Relaxed point defects in MgWN2 (P63/mmc)

Each is one defect in a periodic cell, named by the atoms that it adds and removes. Nearby atoms may have rearranged, and its site needn't be the most stable one. Unless it was free, the lattice is the bulk crystal's, which may come from another functional.

One interstitial O atom (Mg18N36OW18), relaxed in r2SCAN with the lattice free:
73
Lattice="4.374 7.576 0 4.374 -7.576 0 0 0 -10.6922" pbc="T T T"
O 1.46 -0.831 -10.297
N 4.39 -5.907 -9.318
N 5.834 -3.357 -9.331
N 2.903 -3.331 -9.318
N 4.346 -0.832 -9.318
N 7.321 -0.832 -9.318
N 2.903 1.669 -9.318
N 5.834 1.694 -9.334
N 4.39 4.245 -9.318
N 1.46 -0.831 -8.952
W 4.372 -4.201 -8.024
W 5.834 -1.669 -8.024
W 4.374 0.851 -8.02
W 7.293 0.851 -8.02
W 2.921 3.375 -8.024
W 5.834 3.379 -8.02
W 2.954 -1.694 -7.923
W 1.46 0.894 -7.923
W 4.339 5.882 -7.923
N 4.357 -5.859 -6.695
N 2.928 -3.384 -6.695
N 5.834 -3.357 -6.725
N 4.405 -0.826 -6.695
N 7.263 -0.826 -6.695
N 2.937 1.717 -6.695
N 5.834 1.694 -6.727
N 4.365 4.192 -6.695
N 1.46 -0.831 -6.623
Mg 2.913 -5.043 -5.355
Mg 5.834 0.016 -5.355
Mg 4.38 2.533 -5.355
Mg 4.369 -7.562 -5.336
Mg 5.834 -5.03 -5.35
Mg 1.46 -2.522 -5.336
Mg 4.385 -2.52 -5.35
Mg 7.282 -2.52 -5.35
Mg 2.924 0.014 -5.336
N 4.381 -4.195 -4.002
N 2.928 -1.679 -4.015
N 5.834 -1.68 -4.002
N 1.46 0.864 -4.015
N 4.379 0.854 -4.007
N 7.288 0.854 -4.007
N 2.912 3.381 -4.002
N 5.834 3.373 -4.007
N 4.366 5.897 -4.015
W 4.378 -5.873 -2.713
W 2.927 -3.36 -2.713
W 5.834 -3.357 -2.687
W 1.46 -0.831 -2.719
W 4.383 -0.838 -2.713
W 7.284 -0.838 -2.713
W 2.916 1.703 -2.713
W 5.834 1.694 -2.708
W 4.366 4.216 -2.713
N 2.952 -1.693 -1.452
N 1.46 0.892 -1.452
N 4.341 5.883 -1.452
N 4.373 -4.2 -1.385
N 5.834 -1.67 -1.385
N 4.398 0.865 -1.406
N 7.269 0.865 -1.406
N 2.92 3.376 -1.385
N 5.834 3.352 -1.406
Mg 3.022 0.07 -0.141
Mg 8.646 0.07 -0.141
Mg 5.834 4.941 -0.141
Mg 2.923 -5.037 -0.005
Mg 4.366 -2.509 -0.007
Mg 5.834 0.005 -0.005
Mg 1.46 2.524 -0.007
Mg 4.371 2.539 -0.005
Mg 2.927 5.067 -0.007
